Computed properties of Mo4CoGaSe7S (R3m)

Mo4CoGaSe7S was derived from Cr4CoGaS8 (F-43m; itself a constructed crystal) by replacing Cr by Mo, then replacing 87.5% of the S by Se in an ordered pattern.

Method
We optimised the atoms and lattice with plane-wave r2SCAN in VASP, keeping the symmetry. We then ran the hybrid HSE06 (VASP) on the result. For comparison we relaxed it with PBEsol (VASP).

Computing times, on virtual CPUs of a shared Intel Xeon server
Method | k-points | One run
r2SCAN (VASP) | 6×6×6 | not given
PBEsol (VASP) | 6×6×6 | not given
HSE06 (VASP) | 3×3×3 | not given
PBEsol+DMFT (w2dynamics) | 6×6×6 | 14 min on 16 CPUs
One run is the wall time to compute the 14-atom cell from scratch, at fixed geometry with those k-points, plus any analysis of its bands, orbitals and charges, which differs between methods. DMFT's k-points and times are for primitive cells, which can have fewer atoms, and one run covers its bands and all the iterations of its loop.

The formation energy's elemental references include the S8 molecule. The density of states is a broadened average over interpolated bands, and can be 20% or more from the value at the Fermi level itself. The spins were started parallel, and another order may lie lower.

Properties
Property | r2SCAN | HSE06 | PBEsol
Band gap (eV) | 0.34 | 1.27 | 0.00
Formation energy (eV/atom) | −0.541 | n/a | −0.460
Spin moment per atom (μB) | 0.14 | 0.14 | 0.14
Volume per atom (Å³) | 20.09 | n/a | 19.36
Density of states within 0.4 eV of E_F (states/eV per atom) | n/a | n/a | 0.52

In r2SCAN the valence edge is mainly Mo d and Co d; the conduction edge is mainly Co d and Mo d. Dynamical mean-field theory (PBEsol+DMFT in w2dynamics; U = 7.3 eV and J = 0.88 eV on Co d; U = 3.2 eV and J = 0.53 eV on Mo d; a static U of 3 eV on S p and 3 eV on Se p) describes the paramagnet at 600 K. Such results depend on U and J, and a gap is typically 0.6 eV off. The paramagnet is an insulator, whose states are 85% Mo and Co d just below the gap and 79% just above. It has a gap of about 0.4 eV and unscreened d moments of up to 1.6 μB.

Stability
At 0 K, the machine-learned potential PET-OMat-S finds no imaginary vibration at the zone centre. Its r2SCAN energy of mixing from Mo4CoGaS8 and Mo4CoGaSe8 in the F-43m structure is +26 meV/atom.

Structure
The crystal is trigonal, R3m (No. 160, hexagonal axes), with a = 7.299 Å, c = 18.293 Å. Its sites are Se 9b (0.0293, 0.5146, 0.1272), 9b (0.3477, 0.1738, 0.2922), 3a (0, 0, 0.1253); S 3a (0, 0, 0.6134); Mo 9b (0.1368, 0.2736, 0.2176), 3a (0, 0, 0.3509); Co 3a (0, 0, 0.0061); Ga 3a (0, 0, 0.7435).